Relaxed surfaces of TaAg3S4 (P-43m)

Miller indices refer to the conventional cell with roughly a = 6.0 Å. A slab's termination, or an adsorbate's site, needn't be the most stable one. Unless it was free, the lattice is the bulk crystal's, which may come from another functional.

A (100) slab (18 Ag, 24 S and 6 Ta atoms), relaxed in r2SCAN:
48
Lattice="8.604 0 0 0 8.604 0 0 0 33.1517" pbc="T T F"
Ag 0 0 7.679
S 4.302 2.454 9.086
S 4.302 6.15 9.086
S 0 1.93 9.191
S 0 6.674 9.191
Ta 0 0 10.546
Ag 2.23 2.105 10.487
Ag 6.374 2.105 10.487
Ta 4.302 4.302 10.451
Ag 2.23 6.499 10.487
Ag 6.374 6.499 10.487
S 2.397 4.302 11.807
S 6.207 4.302 11.807
S 1.899 0 11.868
S 6.704 0 11.868
Ag 4.302 4.302 13.504
Ag 0 0 13.566
S 4.302 2.401 15.211
S 4.302 6.203 15.211
S 0 1.899 15.254
S 0 6.705 15.254
Ta 0 0 16.601
Ag 2.169 2.133 16.576
Ag 6.435 2.133 16.576
Ta 4.302 4.302 16.551
Ag 2.169 6.471 16.576
Ag 6.435 6.471 16.576
S 1.901 0 17.941
S 6.703 0 17.941
S 2.403 4.302 17.897
S 6.201 4.302 17.897
Ag 0 0 19.647
Ag 4.302 4.302 19.586
S 0 1.905 21.344
S 4.302 2.402 21.284
S 4.302 6.201 21.284
S 0 6.699 21.344
Ta 4.302 4.302 22.605
Ta 0 0 22.701
Ag 2.197 2.072 22.664
Ag 6.407 2.072 22.664
Ag 2.197 6.532 22.664
Ag 6.407 6.532 22.664
S 2.372 4.302 23.961
S 6.232 4.302 23.961
S 1.848 0 24.066
S 6.756 0 24.066
Ag 4.302 4.302 25.473

A (100) slab (9 Ag, 12 S and 3 Ta atoms), relaxed in r2SCAN with the first 11 atoms held:
24
Lattice="6.0839 0 0 0 6.0839 0 0 0 31.4535" pbc="T T F"
Ag 0 0 11.836
S 4.74 1.344 13.534
S 1.344 4.74 13.534
Ta 0 0 14.878
Ag 3.042 0 14.878
Ag 0 3.042 14.878
S 1.344 1.344 16.221
S 4.74 4.74 16.221
Ag 0 0 17.92
S 4.74 1.344 19.618
S 1.344 4.74 19.618
S 4.788 1.296 7.463
S 1.296 4.788 7.463
Ta 0 0 8.822
Ag 3.042 0 8.751
Ag 0 3.042 8.751
S 1.355 1.355 10.165
S 4.729 4.729 10.165
Ta 0 0 20.942
Ag 3.042 0 20.949
Ag 0 3.042 20.949
S 1.351 1.351 22.326
S 4.733 4.733 22.326
Ag 0 0 23.903

A (110) slab (9 Ag, 12 S and 3 Ta atoms), relaxed in r2SCAN:
24
Lattice="6.0839 0 0 0 8.604 0 0 0 27.8059" pbc="T T F"
S 1.325 4.362 7.711
Ag 0.263 6.565 7.895
S 4.789 2.42 9.476
Ag 3.033 4.235 9.594
Ta 6.073 4.302 9.617
S 4.697 6.229 9.702
S 1.332 4.234 11.517
Ag 5.96 2.113 11.698
Ag 0.045 6.395 11.822
S 1.3 0.002 12.004
Ag 2.999 0.001 13.903
Ta 6.041 0.003 13.903
S 4.691 1.897 13.903
S 4.704 6.7 13.903
S 1.3 0.002 15.802
Ag 0.045 6.395 15.984
Ag 5.96 2.113 16.108
S 1.332 4.234 16.289
S 4.697 6.229 18.104
Ag 3.033 4.235 18.212
Ta 6.073 4.302 18.189
S 4.789 2.42 18.33
Ag 0.263 6.565 19.911
S 1.325 4.362 20.095

A (310) slab (18 Ag, 24 S and 6 Ta atoms), relaxed in r2SCAN with the first 24 atoms held:
48
Lattice="6.0839 0 0 0 19.239 0 0 0 29.1051" pbc="T T F"
S 1.344 1.074 12.036
Ta 0 15.391 12.26
Ag 3.042 15.391 12.26
S 1.344 10.469 12.484
S 4.74 17.091 13.11
Ag 0 2.886 13.222
Ag 0 12.505 13.222
S 4.74 7.92 13.334
S 1.344 14.541 13.959
Ta 0 9.62 14.184
Ag 3.042 9.62 14.184
S 1.344 4.698 14.408
S 4.74 11.319 15.034
Ag 0 6.734 15.146
Ag 0 16.353 15.146
S 4.74 2.148 15.258
S 1.344 8.77 15.883
Ta 0 3.848 16.108
Ag 3.042 3.848 16.108
S 1.344 18.165 16.332
S 4.74 5.548 16.957
Ag 0 0.962 17.07
Ag 0 10.581 17.07
S 4.74 15.615 17.182
Ag 0.199 0.937 7.709
S 1.349 2.86 8.661
S 4.724 0.201 9.467
Ag 0.003 14.489 9.514
Ta 0.008 1.951 10.353
Ag 3.049 2 10.369
S 1.364 16.263 10.53
S 4.801 3.642 11.133
Ag 6.069 18.298 11.337
S 4.719 13.661 11.382
Ag 0.183 8.508 11.522
S 1.295 3.053 17.794
Ag 3.041 17.35 18.118
Ta 6.079 17.33 18.052
S 1.348 12.413 18.209
S 4.786 19 18.908
S 4.712 9.827 19.052
Ag 0.032 14.472 19.054
S 1.293 16.541 19.757
Ta 0.007 11.564 19.925
Ag 3.05 11.63 19.972
Ag 0.233 8.803 20.643
S 4.816 13.204 20.831
S 1.346 10.742 21.635

A (310) slab (18 Ag, 24 S and 6 Ta atoms), relaxed in r2SCAN with the first 24 atoms held:
48
Lattice="6.0839 0 0 0 19.239 0 0 0 29.1051" pbc="T T F"
S 1.344 1.074 12.036
Ta 0 15.391 12.26
Ag 3.042 15.391 12.26
S 1.344 10.469 12.484
S 4.74 17.091 13.11
Ag 0 2.886 13.222
Ag 0 12.505 13.222
S 4.74 7.92 13.334
S 1.344 14.541 13.959
Ta 0 9.62 14.184
Ag 3.042 9.62 14.184
S 1.344 4.698 14.408
S 4.74 11.319 15.034
Ag 0 6.734 15.146
Ag 0 16.353 15.146
S 4.74 2.148 15.258
S 1.344 8.77 15.883
Ta 0 3.848 16.108
Ag 3.042 3.848 16.108
S 1.344 18.165 16.332
S 4.74 5.548 16.957
Ag 0 0.962 17.07
Ag 0 10.581 17.07
S 4.74 15.615 17.182
Ag 0.206 0.92 7.712
S 1.348 2.851 8.658
S 4.724 0.196 9.468
Ag 0.007 14.48 9.503
Ta 0.007 1.947 10.351
Ag 3.049 1.997 10.366
S 1.362 16.258 10.529
S 4.801 3.638 11.13
Ag 6.072 18.295 11.335
S 4.722 13.662 11.381
Ag 0.109 8.578 11.487
S 1.294 3.053 17.795
Ag 3.042 17.348 18.11
Ta 6.08 17.329 18.05
S 1.348 12.414 18.21
S 4.786 18.997 18.907
S 4.711 9.828 19.051
Ag 0.031 14.472 19.055
S 1.296 16.541 19.754
Ta 0.01 11.562 19.925
Ag 3.052 11.633 19.972
Ag 0.241 8.797 20.628
S 4.821 13.202 20.836
S 1.349 10.734 21.631

A (311) slab (18 Ag, 24 S and 6 Ta atoms), relaxed in r2SCAN with the first 19 atoms held:
48
Lattice="8.604 0 0 4.302 14.268 0 0 0 25.6925" pbc="T T F"
S 4.302 11.372 10.905
S 1.9 4.615 11.119
S 6.704 4.615 11.119
Ag 4.302 0 11.417
Ag 2.151 7.134 11.417
Ag 6.453 7.134 11.417
Ta 8.604 5.188 12.334
S 4.302 7.934 12.526
S 8.604 7.48 12.739
S 2.402 0.724 12.953
S 6.202 0.724 12.953
Ag 2.151 3.243 13.251
Ag 6.453 3.243 13.251
Ag 4.302 10.377 13.251
Ta 4.302 1.297 14.169
S 8.604 4.042 14.36
S 4.302 3.589 14.574
S 6.202 11.101 14.787
S 11.006 11.101 14.787
S 6.75 12.41 7.443
S 10.457 12.41 7.443
Ag 4.302 7.822 7.932
S 8.604 1.99 8.067
Ag 1.712 0.352 8.232
Ag 6.892 0.352 8.232
Ta 8.604 12.978 8.674
S 4.302 0.984 9.051
S 6.232 8.524 9.287
S 10.976 8.524 9.287
Ag 6.428 11.086 9.559
Ag 10.78 11.086 9.559
Ag 8.604 3.428 9.929
Ta 4.302 9.097 10.516
S 8.604 11.811 10.715
Ag 8.604 6.496 15.093
Ag 6.38 13.654 15.083
Ag 10.828 13.654 15.083
Ta 4.302 11.669 16.025
S 4.302 0.11 16.203
S 4.302 13.919 16.495
S 6.714 7.129 16.733
S 10.494 7.129 16.733
Ag 4.302 2.492 16.783
Ag 6.412 9.688 16.931
Ag 10.796 9.688 16.931
Ta 8.604 7.832 17.731
S 4.302 10.562 18.027
S 8.604 10 18.288
